Relaxed surfaces of ZrHf4N6 (C2/m)

Miller indices refer to the conventional cell with roughly a = 5.5 Å, b = 9.5 Å, c = 5.5 Å, beta = 109.5°. A slab's termination, or an adsorbate's site, needn't be the most stable one. Unless it was free, the lattice is the bulk crystal's, which may come from another functional.

A (10-1) slab (20 Hf, 30 N and 5 Zr atoms), relaxed in r2SCAN:
55
Lattice="6.377 0 0 0 9.5723 0 0 0 24.116" pbc="T T F"
N 3.145 0 7.362
Zr 4.819 4.786 7.534
N 0.03 0 7.564
N 3.278 3.039 7.636
N 6.255 3.046 7.598
N 3.278 6.533 7.636
N 6.255 6.526 7.598
Hf 4.744 1.546 7.741
Hf 1.615 1.655 7.673
Hf 1.615 7.918 7.673
Hf 4.744 8.026 7.741
N 4.774 4.786 9.601
Zr 0.046 0 9.836
N 1.557 1.685 9.754
N 4.847 1.662 9.814
Hf 3.174 3.225 9.846
N 1.622 4.786 9.837
Hf 3.174 6.347 9.846
N 1.557 7.887 9.754
N 4.847 7.91 9.814
Hf 0.019 3.273 9.855
Hf 0.019 6.299 9.855
N 6.359 0 12.035
N 3.227 0 12.081
Hf 1.605 1.526 12.058
Hf 4.793 1.588 12.058
N 0.05 3.105 12.052
N 3.159 3.105 12.064
Zr 1.605 4.786 12.058
N 0.05 6.468 12.052
N 3.159 6.468 12.064
Hf 1.605 8.046 12.058
Hf 4.793 7.985 12.058
Zr 3.163 0 14.28
N 4.74 1.662 14.302
Hf 0.035 3.225 14.27
Hf 3.19 3.273 14.261
N 1.587 4.786 14.279
Hf 0.035 6.347 14.27
Hf 3.19 6.299 14.261
N 4.74 7.91 14.302
N 1.653 1.685 14.362
N 1.653 7.887 14.362
N 4.813 4.786 14.515
Hf 4.843 1.546 16.375
Hf 1.594 1.655 16.443
Hf 1.594 7.918 16.443
Hf 4.843 8.026 16.375
N 3.331 3.046 16.518
N 6.309 3.039 16.48
N 3.331 6.526 16.518
N 6.309 6.533 16.48
N 3.18 0 16.552
Zr 4.768 4.786 16.582
N 0.064 0 16.754

A (131) slab (20 Hf, 30 N and 5 Zr atoms), relaxed in r2SCAN:
55
Lattice="7.1231 0 0 2.8112 8.5439 0 0 0 24.2436" pbc="T T F"
N 4.92 7.834 7.391
N 3.344 3.626 7.628
Hf 8.394 4.193 7.64
N 2.113 6.401 7.62
Hf 0.064 0.04 7.73
N 4.96 0.582 7.692
Hf 2.926 1.471 7.719
N 0.868 2.052 7.684
N 6.378 5.106 7.685
Hf 4.242 5.631 7.709
Zr 7.017 7.143 7.749
N 8.471 4.271 9.683
N 7.053 0.027 9.789
N 2.871 1.456 9.805
N 4.244 5.658 9.77
Hf 4.966 0.793 9.862
Hf 7.82 2.128 9.945
Zr 3.562 3.55 9.941
Hf 6.352 4.938 9.918
Hf 2.145 6.402 9.922
N 7.172 7.09 9.861
N 5.709 2.837 9.978
N 4.965 0.692 12.03
Hf 4.184 5.7 12.048
Zr 0 0 12.122
Hf 2.847 1.428 12.15
N 0.729 2.116 12.135
N 6.311 5.029 12.089
N 9.205 6.428 12.109
Hf 7.088 7.116 12.094
Hf 5.75 2.844 12.195
N 3.623 3.515 12.155
N 4.969 7.852 12.213
Hf 7.789 2.142 14.322
Hf 3.582 3.606 14.326
Zr 6.372 4.994 14.303
N 4.225 5.707 14.265
Hf 2.115 6.416 14.298
N 2.763 1.454 14.383
N 7.064 7.088 14.438
Hf 4.968 7.751 14.382
N 5.69 2.886 14.473
N 2.881 8.517 14.454
N 1.463 4.273 14.56
Zr 2.917 1.401 16.494
Hf 5.692 2.912 16.534
Hf 7.008 7.073 16.525
Hf 9.87 8.503 16.513
N 7.821 2.143 16.623
N 3.556 3.438 16.558
Hf 1.541 4.351 16.604
N 6.59 4.918 16.616
N 9.066 6.492 16.56
N 4.974 7.961 16.551
N 5.014 0.71 16.852
